Relaxed structures: Pnma CsPbBr3(010) on F-43m GaAs(110)

2 cells of CsPbBr3(010) on 6 of GaAs(110), with [001] along [1-10]; the film is strained by +0.7% and +0.5% in the plane and −0.2% along its normal. The learned potential PET-MAD placed the film on the substrate, for up to three pairs of terminations. DFT then relaxed up to 6 Å on each side of the interface, with the rest of the substrate held and the rest of the film rigid, and the same atoms of each slab alone.

The interface (72 As, 48 Br, 16 Cs, 72 Ga and 16 Pb atoms), relaxed in r2SCAN+rVV10:
224
Lattice="7.9899 0 0 0 16.9491 0 0 0 60.48" pbc="T T F"
As 3.987 1.229 7.439
As 7.982 1.229 7.439
As 3.987 6.878 7.439
As 7.982 6.878 7.439
As 3.987 12.528 7.439
As 7.982 12.528 7.439
Ga 1.99 2.421 8.108
Ga 5.985 2.421 8.108
Ga 1.99 8.071 8.108
Ga 5.985 8.071 8.108
Ga 1.99 13.72 8.108
Ga 5.985 13.72 8.108
Ga 3.994 0.015 9.593
Ga 7.989 0.015 9.593
Ga 3.994 5.665 9.593
Ga 7.989 5.665 9.593
Ga 3.994 11.314 9.593
Ga 7.989 11.314 9.593
As 1.995 4.246 9.693
As 5.99 4.246 9.693
As 1.995 9.896 9.693
As 5.99 9.896 9.693
As 1.995 15.546 9.693
As 5.99 15.546 9.693
As 3.994 1.387 11.659
As 7.989 1.387 11.659
Ga 1.997 2.811 11.69
Ga 5.992 2.811 11.69
As 3.994 7.037 11.659
As 7.989 7.037 11.659
Ga 1.997 8.46 11.69
Ga 5.992 8.46 11.69
As 3.994 12.687 11.659
As 7.989 12.687 11.659
Ga 1.997 14.11 11.69
Ga 5.992 14.11 11.69
Ga 0 0 13.672
Ga 3.995 0 13.672
As 1.998 4.237 13.672
As 5.992 4.237 13.672
Ga 0 5.65 13.672
Ga 3.995 5.65 13.672
As 1.998 9.887 13.672
As 5.992 9.887 13.672
Ga 0 11.299 13.672
Ga 3.995 11.299 13.672
As 1.998 15.537 13.672
As 5.992 15.537 13.672
As 0 1.412 15.669
As 3.995 1.412 15.669
Ga 1.998 2.825 15.669
Ga 5.992 2.825 15.669
As 0 7.062 15.669
As 3.995 7.062 15.669
Ga 1.998 8.475 15.669
Ga 5.992 8.475 15.669
As 0 12.712 15.669
As 3.995 12.712 15.669
Ga 1.998 14.124 15.669
Ga 5.992 14.124 15.669
Ga 0 0 17.667
Ga 3.995 0 17.667
As 1.998 4.237 17.667
As 5.992 4.237 17.667
Ga 0 5.65 17.667
Ga 3.995 5.65 17.667
As 1.998 9.887 17.667
As 5.992 9.887 17.667
Ga 0 11.299 17.667
Ga 3.995 11.299 17.667
As 1.998 15.537 17.667
As 5.992 15.537 17.667
As 0 1.412 19.664
As 3.995 1.412 19.664
Ga 1.998 2.825 19.664
Ga 5.992 2.825 19.664
As 0 7.062 19.664
As 3.995 7.062 19.664
Ga 1.998 8.475 19.664
Ga 5.992 8.475 19.664
As 0 12.712 19.664
As 3.995 12.712 19.664
Ga 1.998 14.124 19.664
Ga 5.992 14.124 19.664
Ga 0 0 21.662
Ga 3.995 0 21.662
As 1.998 4.237 21.662
As 5.992 4.237 21.662
Ga 0 5.65 21.662
Ga 3.995 5.65 21.662
As 1.998 9.887 21.662
As 5.992 9.887 21.662
Ga 0 11.299 21.662
Ga 3.995 11.299 21.662
As 1.998 15.537 21.662
As 5.992 15.537 21.662
As 0 1.412 23.659
As 3.995 1.412 23.659
Ga 1.998 2.825 23.659
Ga 5.992 2.825 23.659
As 0 7.062 23.659
As 3.995 7.062 23.659
Ga 1.998 8.475 23.659
Ga 5.992 8.475 23.659
As 0 12.712 23.659
As 3.995 12.712 23.659
Ga 1.998 14.124 23.659
Ga 5.992 14.124 23.659
As 5.991 4.267 25.61
Ga 4.007 11.295 25.65
Ga 7.985 11.292 25.645
Ga 0.006 16.914 25.625
Ga 3.993 16.918 25.643
As 2.006 4.235 25.668
Ga 0.014 5.663 25.669
Ga 3.99 5.663 25.658
As 2.001 9.886 25.672
As 5.996 9.859 25.702
As 2.001 15.501 25.671
As 5.993 15.51 25.678
As 0.009 1.459 27.545
Ga 5.962 2.761 27.511
As 3.978 1.386 27.625
As 7.977 12.714 27.64
Ga 2.015 2.866 27.713
As 0.017 7.073 27.696
As 4 7.072 27.674
Ga 2.016 8.477 27.687
As 4.023 12.749 27.659
Ga 1.984 14.104 27.704
Ga 6.003 8.486 27.774
Ga 6.023 14.198 27.771
Ga 4.052 10.935 29.237
As 5.968 4.167 29.447
Ga 0.015 11.062 29.405
Ga 7.898 16.848 29.358
Ga 0.089 5.377 29.453
Ga 3.875 5.415 29.453
Ga 4.128 16.796 29.516
As 1.998 15.607 29.638
As 2.029 9.741 29.793
As 1.998 3.966 29.864
As 6.02 9.734 29.94
As 6.056 15.376 29.916
Br 0.447 12.398 31.6
Br 7.984 1.27 31.665
Br 3.939 1.121 31.773
Br 7.725 6.237 31.827
Br 4.095 6.329 31.842
Pb 5.891 3.259 32.056
Pb 1.172 15.101 32.277
Pb 1.837 8.236 32.563
Pb 5.714 11.512 32.82
Br 3.71 14.05 32.909
Br 7.679 9.729 33.968
Br 3.827 9.798 34.106
Cs 1.801 3.115 34.948
Br 1.603 6.727 35.223
Cs 5.896 6.947 35.159
Br 6.074 3.132 35.322
Br 6.283 12.824 35.281
Br 1.295 16.25 35.301
Cs 5.459 16.424 35.321
Cs 1.833 12.388 35.568
Br 3.175 1.544 37.865
Br 4.131 5.769 37.858
Br 3.175 10.018 37.865
Br 4.131 14.244 37.858
Pb 5.651 3.198 38.263
Pb 1.658 7.434 38.262
Pb 5.651 11.673 38.263
Pb 1.658 15.908 38.262
Br 7.166 0.612 38.659
Br 0.137 4.863 38.665
Br 7.166 9.086 38.659
Br 0.137 13.338 38.665
Cs 1.473 2.628 41.197
Br 5.128 3.26 41.197
Cs 5.827 6.864 41.197
Br 2.174 7.498 41.197
Cs 1.473 11.103 41.197
Br 5.128 11.735 41.197
Cs 5.827 15.339 41.197
Br 2.174 15.973 41.197
Br 7.17 0.618 43.731
Br 0.139 4.866 43.734
Br 7.17 9.092 43.731
Br 0.139 13.34 43.734
Pb 5.652 3.202 44.132
Pb 1.659 7.438 44.133
Pb 5.652 11.676 44.132
Pb 1.659 15.912 44.133
Br 3.176 1.549 44.535
Br 4.129 5.771 44.533
Br 3.176 10.024 44.535
Br 4.129 14.245 44.533
Br 6.174 3.137 47.067
Cs 1.834 3.771 47.068
Br 1.134 7.375 47.065
Cs 5.471 8.007 47.065
Br 6.174 11.611 47.067
Cs 1.834 12.245 47.068
Br 1.134 15.85 47.065
Cs 5.471 16.481 47.065
Br 3.19 1.528 49.618
Br 4.106 5.763 49.612
Br 3.19 10.002 49.618
Br 4.106 14.238 49.612
Pb 5.632 3.197 50.088
Pb 1.664 7.433 50.093
Pb 5.632 11.672 50.088
Pb 1.664 15.908 50.093
Br 7.195 0.662 50.398
Br 0.099 4.905 50.41
Br 7.195 9.137 50.398
Br 0.099 13.38 50.41
Cs 1.624 2.659 52.699
Cs 5.676 6.899 52.694
Cs 1.624 11.133 52.699
Cs 5.676 15.374 52.694
Br 5.269 3.271 53
Br 2.016 7.511 53.006
Br 5.269 11.746 53
Br 2.016 15.986 53.006

The strained slab of Pnma CsPbBr3(010) alone (48 Br, 16 Cs and 16 Pb atoms), relaxed in r2SCAN+rVV10:
80
Lattice="7.9899 0 0 0 16.9491 0 0 0 34.56" pbc="T T F"
Br 7.241 0.735 6.895
Br 0.111 4.975 6.904
Br 7.241 9.209 6.895
Br 0.111 13.449 6.904
Pb 5.72 3.298 7.11
Pb 1.633 7.535 7.108
Pb 5.72 11.772 7.11
Pb 1.633 16.01 7.108
Br 3.352 1.443 7.669
Br 3.999 5.679 7.667
Br 3.352 9.918 7.669
Br 3.999 14.154 7.667
Br 6.191 3.184 9.928
Br 1.165 7.422 9.928
Br 6.191 11.658 9.928
Br 1.165 15.897 9.928
Cs 1.846 3.747 9.959
Cs 5.515 7.982 9.956
Cs 1.846 12.222 9.959
Cs 5.515 16.456 9.956
Br 3.199 1.55 12.524
Br 4.154 5.775 12.517
Br 3.199 10.024 12.524
Br 4.154 14.25 12.517
Pb 5.674 3.204 12.922
Pb 1.682 7.44 12.922
Pb 5.674 11.679 12.922
Pb 1.682 15.914 12.922
Br 7.189 0.618 13.318
Br 0.16 4.869 13.325
Br 7.189 9.092 13.318
Br 0.16 13.344 13.325
Cs 1.496 2.634 15.856
Br 5.151 3.266 15.857
Cs 5.85 6.87 15.856
Br 2.197 7.504 15.857
Cs 1.496 11.109 15.856
Br 5.151 11.741 15.857
Cs 5.85 15.345 15.856
Br 2.197 15.979 15.857
Br 7.193 0.624 18.39
Br 0.163 4.872 18.393
Br 7.193 9.098 18.39
Br 0.163 13.346 18.393
Pb 5.675 3.208 18.791
Pb 1.683 7.444 18.793
Pb 5.675 11.682 18.791
Pb 1.683 15.918 18.793
Br 3.199 1.555 19.195
Br 4.153 5.777 19.193
Br 3.199 10.03 19.195
Br 4.153 14.251 19.193
Br 6.197 3.143 21.726
Cs 1.857 3.777 21.727
Br 1.158 7.381 21.724
Cs 5.494 8.013 21.724
Br 6.197 11.617 21.726
Cs 1.857 12.251 21.727
Br 1.158 15.856 21.724
Cs 5.494 16.487 21.724
Br 3.213 1.534 24.277
Br 4.129 5.769 24.272
Br 3.213 10.008 24.277
Br 4.129 14.244 24.272
Pb 5.655 3.203 24.747
Pb 5.655 11.678 24.747
Pb 1.687 7.439 24.753
Pb 1.687 15.914 24.753
Br 7.218 0.668 25.057
Br 0.123 4.911 25.07
Br 7.218 9.143 25.057
Br 0.123 13.386 25.07
Cs 1.647 2.665 27.358
Cs 5.7 6.905 27.353
Cs 1.647 11.139 27.358
Cs 5.7 15.38 27.353
Br 5.292 3.277 27.66
Br 2.039 7.517 27.665
Br 5.292 11.752 27.66
Br 2.039 15.992 27.665

The interface (72 As, 48 Br, 16 Cs, 72 Ga and 16 Pb atoms), relaxed in r2SCAN+rVV10:
224
Lattice="7.9899 0 0 0 16.9491 0 0 0 60.48" pbc="T T F"
As 3.987 1.229 7.369
As 7.982 1.229 7.369
As 3.987 6.878 7.369
As 7.982 6.878 7.369
As 3.987 12.528 7.369
As 7.982 12.528 7.369
Ga 1.99 2.421 8.038
Ga 5.985 2.421 8.038
Ga 1.99 8.071 8.038
Ga 5.985 8.071 8.038
Ga 1.99 13.72 8.038
Ga 5.985 13.72 8.038
Ga 3.994 0.015 9.522
Ga 7.989 0.015 9.522
Ga 3.994 5.665 9.522
Ga 7.989 5.665 9.522
Ga 3.994 11.314 9.522
Ga 7.989 11.314 9.522
As 1.995 4.246 9.622
As 5.99 4.246 9.622
As 1.995 9.896 9.622
As 5.99 9.896 9.622
As 1.995 15.546 9.622
As 5.99 15.546 9.622
As 3.994 1.387 11.588
As 7.989 1.387 11.588
Ga 1.997 2.811 11.62
Ga 5.992 2.811 11.62
As 3.994 7.037 11.588
As 7.989 7.037 11.588
Ga 1.997 8.46 11.62
Ga 5.992 8.46 11.62
As 3.994 12.687 11.588
As 7.989 12.687 11.588
Ga 1.997 14.11 11.62
Ga 5.992 14.11 11.62
Ga 0 0 13.601
Ga 3.995 0 13.601
As 1.998 4.237 13.601
As 5.992 4.237 13.601
Ga 0 5.65 13.601
Ga 3.995 5.65 13.601
As 1.998 9.887 13.601
As 5.992 9.887 13.601
Ga 0 11.299 13.601
Ga 3.995 11.299 13.601
As 1.998 15.537 13.601
As 5.992 15.537 13.601
As 0 1.412 15.599
As 3.995 1.412 15.599
Ga 1.998 2.825 15.599
Ga 5.992 2.825 15.599
As 0 7.062 15.599
As 3.995 7.062 15.599
Ga 1.998 8.475 15.599
Ga 5.992 8.475 15.599
As 0 12.712 15.599
As 3.995 12.712 15.599
Ga 1.998 14.124 15.599
Ga 5.992 14.124 15.599
Ga 0 0 17.596
Ga 3.995 0 17.596
As 1.998 4.237 17.596
As 5.992 4.237 17.596
Ga 0 5.65 17.596
Ga 3.995 5.65 17.596
As 1.998 9.887 17.596
As 5.992 9.887 17.596
Ga 0 11.299 17.596
Ga 3.995 11.299 17.596
As 1.998 15.537 17.596
As 5.992 15.537 17.596
As 0 1.412 19.594
As 3.995 1.412 19.594
Ga 1.998 2.825 19.594
Ga 5.992 2.825 19.594
As 0 7.062 19.594
As 3.995 7.062 19.594
Ga 1.998 8.475 19.594
Ga 5.992 8.475 19.594
As 0 12.712 19.594
As 3.995 12.712 19.594
Ga 1.998 14.124 19.594
Ga 5.992 14.124 19.594
Ga 0 0 21.591
Ga 3.995 0 21.591
As 1.998 4.237 21.591
As 5.992 4.237 21.591
Ga 0 5.65 21.591
Ga 3.995 5.65 21.591
As 1.998 9.887 21.591
As 5.992 9.887 21.591
Ga 0 11.299 21.591
Ga 3.995 11.299 21.591
As 1.998 15.537 21.591
As 5.992 15.537 21.591
As 0 1.412 23.589
As 3.995 1.412 23.589
Ga 1.998 2.825 23.589
Ga 5.992 2.825 23.589
As 0 7.062 23.589
As 3.995 7.062 23.589
Ga 1.998 8.475 23.589
Ga 5.992 8.475 23.589
As 0 12.712 23.589
As 3.995 12.712 23.589
Ga 1.998 14.124 23.589
Ga 5.992 14.124 23.589
Ga 0.003 0.001 25.586
As 1.993 4.223 25.606
As 6 4.229 25.597
Ga 3.995 5.642 25.579
Ga 0.005 5.652 25.595
As 2.003 9.864 25.605
As 5.987 9.869 25.603
Ga 0.003 11.274 25.556
Ga 3.993 11.28 25.578
As 1.997 15.522 25.6
As 5.994 15.526 25.592
Ga 3.993 16.945 25.567
As 3.993 1.462 27.547
As 0.004 1.425 27.606
As 0.008 7.081 27.592
As 4.001 7.085 27.593
As 0 12.725 27.555
As 3.99 12.668 27.597
Ga 2.032 14.118 27.627
Ga 5.951 14.11 27.602
Ga 1.983 2.879 27.678
Ga 6.011 2.871 27.652
Ga 1.991 8.504 27.665
Ga 6.013 8.499 27.659
Ga 4.005 5.219 29.137
Ga 0 10.854 29.075
Ga 3.994 16.559 29.06
Ga 7.979 16.552 29.206
Ga 0.004 5.475 29.412
Ga 4.006 11.068 29.447
As 5.961 15.324 29.728
As 1.991 4.1 29.801
As 6.024 4.091 29.763
As 1.992 9.729 29.806
As 6.008 9.718 29.799
As 2.018 15.349 29.759
Br 7.869 6.721 31.798
Br 4.064 12.17 31.891
Cs 4.001 7.785 32.338
Cs 0.159 12.685 32.28
Br 4.243 2.437 32.4
Br 7.838 16.482 32.422
Cs 0.028 3.125 32.769
Cs 4.124 15.914 32.94
Br 1.478 9.913 34.529
Br 2.498 5.684 34.848
Pb 4.052 3.09 35.135
Pb 0.077 7.297 35.095
Pb 3.919 11.516 35.122
Br 2.214 13.897 35.118
Pb 7.971 15.907 35.249
Br 1.764 1.252 35.312
Br 6.226 13.374 35.404
Br 5.576 9.017 35.496
Br 6.48 4.877 35.621
Br 5.669 0.682 35.832
Cs 7.822 2.572 38.12
Br 3.487 3.204 38.12
Cs 4.186 6.808 38.12
Br 0.533 7.442 38.12
Cs 7.822 11.047 38.12
Br 3.487 11.679 38.12
Cs 4.186 15.283 38.12
Br 0.533 15.917 38.12
Br 5.529 0.562 40.654
Br 6.488 4.81 40.656
Br 5.529 9.037 40.654
Br 6.488 13.284 40.656
Pb 4.011 3.146 41.055
Pb 0.019 7.382 41.056
Pb 4.011 11.62 41.055
Pb 0.019 15.856 41.056
Br 1.535 1.493 41.458
Br 2.488 5.715 41.456
Br 1.535 9.968 41.458
Br 2.488 14.19 41.456
Br 4.533 3.081 43.989
Cs 0.193 3.715 43.991
Br 7.483 7.319 43.988
Cs 3.83 7.951 43.988
Br 4.533 11.556 43.989
Cs 0.193 12.189 43.991
Br 7.483 15.794 43.988
Cs 3.83 16.425 43.988
Br 1.535 1.488 46.523
Br 2.49 5.713 46.517
Br 1.535 9.962 46.523
Br 2.49 14.188 46.517
Pb 4.01 3.142 46.922
Pb 0.018 7.378 46.921
Pb 4.01 11.617 46.922
Pb 0.018 15.852 46.921
Br 5.525 0.556 47.318
Br 6.485 4.807 47.324
Br 5.525 9.03 47.318
Br 6.485 13.282 47.324
Cs 7.843 2.593 49.88
Br 3.498 3.158 49.915
Cs 4.182 6.826 49.879
Br 0.53 7.394 49.915
Cs 7.843 11.068 49.88
Br 3.498 11.633 49.915
Cs 4.182 15.301 49.879
Br 0.53 15.869 49.915
Br 5.677 0.659 52.176
Br 6.336 4.897 52.179
Br 5.677 9.134 52.176
Br 6.336 13.371 52.179
Pb 3.969 3.049 52.738
Pb 0.056 7.282 52.733
Pb 3.969 11.523 52.738
Pb 0.056 15.756 52.733
Br 1.581 1.371 52.938
Br 2.445 5.609 52.932
Br 1.581 9.846 52.938
Br 2.445 14.084 52.932

The strained slab of Pnma CsPbBr3(010) alone (48 Br, 16 Cs and 16 Pb atoms), relaxed in r2SCAN+rVV10:
80
Lattice="7.9899 0 0 0 16.9491 0 0 0 34.56" pbc="T T F"
Br 4.402 3.075 6.908
Br 7.646 7.322 6.911
Br 4.395 11.555 6.907
Br 7.649 15.778 6.911
Cs 0.05 3.696 7.265
Cs 4.013 7.932 7.265
Cs 0.044 12.155 7.266
Cs 4.014 16.398 7.262
Br 1.603 1.435 9.517
Br 2.458 5.669 9.514
Br 1.606 9.909 9.526
Br 2.459 14.147 9.523
Pb 4.039 3.157 9.83
Pb 0.024 7.396 9.834
Pb 4.04 11.635 9.832
Pb 0.025 15.87 9.832
Br 5.597 0.617 10.3
Br 6.455 4.856 10.304
Br 5.598 9.093 10.303
Br 6.46 13.329 10.305
Cs 7.849 2.581 12.839
Br 3.514 3.213 12.84
Cs 4.213 6.817 12.839
Br 0.56 7.451 12.84
Cs 7.849 11.056 12.839
Br 3.514 11.687 12.84
Cs 4.213 15.291 12.839
Br 0.56 15.925 12.84
Br 5.556 0.571 15.373
Br 6.515 4.818 15.376
Br 5.556 9.045 15.373
Br 6.515 13.293 15.376
Pb 4.038 3.154 15.774
Pb 0.046 7.39 15.776
Pb 4.038 11.629 15.774
Pb 0.046 15.865 15.776
Br 1.562 1.502 16.178
Br 2.516 5.723 16.176
Br 1.562 9.976 16.178
Br 2.516 14.198 16.176
Br 4.56 3.09 18.709
Cs 0.22 3.724 18.71
Br 7.511 7.328 18.707
Cs 3.857 7.959 18.707
Br 4.56 11.564 18.709
Cs 0.22 12.198 18.71
Br 7.511 15.803 18.707
Cs 3.857 16.434 18.707
Br 1.562 1.496 21.243
Br 2.517 5.722 21.236
Br 1.562 9.971 21.243
Br 2.517 14.196 21.236
Pb 4.037 3.151 21.641
Pb 0.045 7.386 21.641
Pb 4.037 11.626 21.641
Pb 0.045 15.861 21.641
Br 5.552 0.565 22.038
Br 6.513 4.816 22.044
Br 5.552 9.039 22.038
Br 6.513 13.29 22.044
Cs 7.87 2.602 24.6
Br 3.525 3.167 24.634
Cs 4.209 6.835 24.598
Br 0.557 7.403 24.635
Cs 7.87 11.077 24.6
Br 3.525 11.641 24.634
Cs 4.209 15.309 24.598
Br 0.557 15.878 24.635
Br 5.704 0.668 26.895
Br 6.364 4.905 26.899
Br 5.704 9.142 26.895
Br 6.364 13.38 26.899
Pb 3.996 3.057 27.457
Pb 0.083 7.29 27.452
Pb 3.996 11.532 27.457
Pb 0.083 15.765 27.452
Br 1.608 1.38 27.658
Br 2.472 5.618 27.651
Br 1.608 9.855 27.658
Br 2.472 14.092 27.651
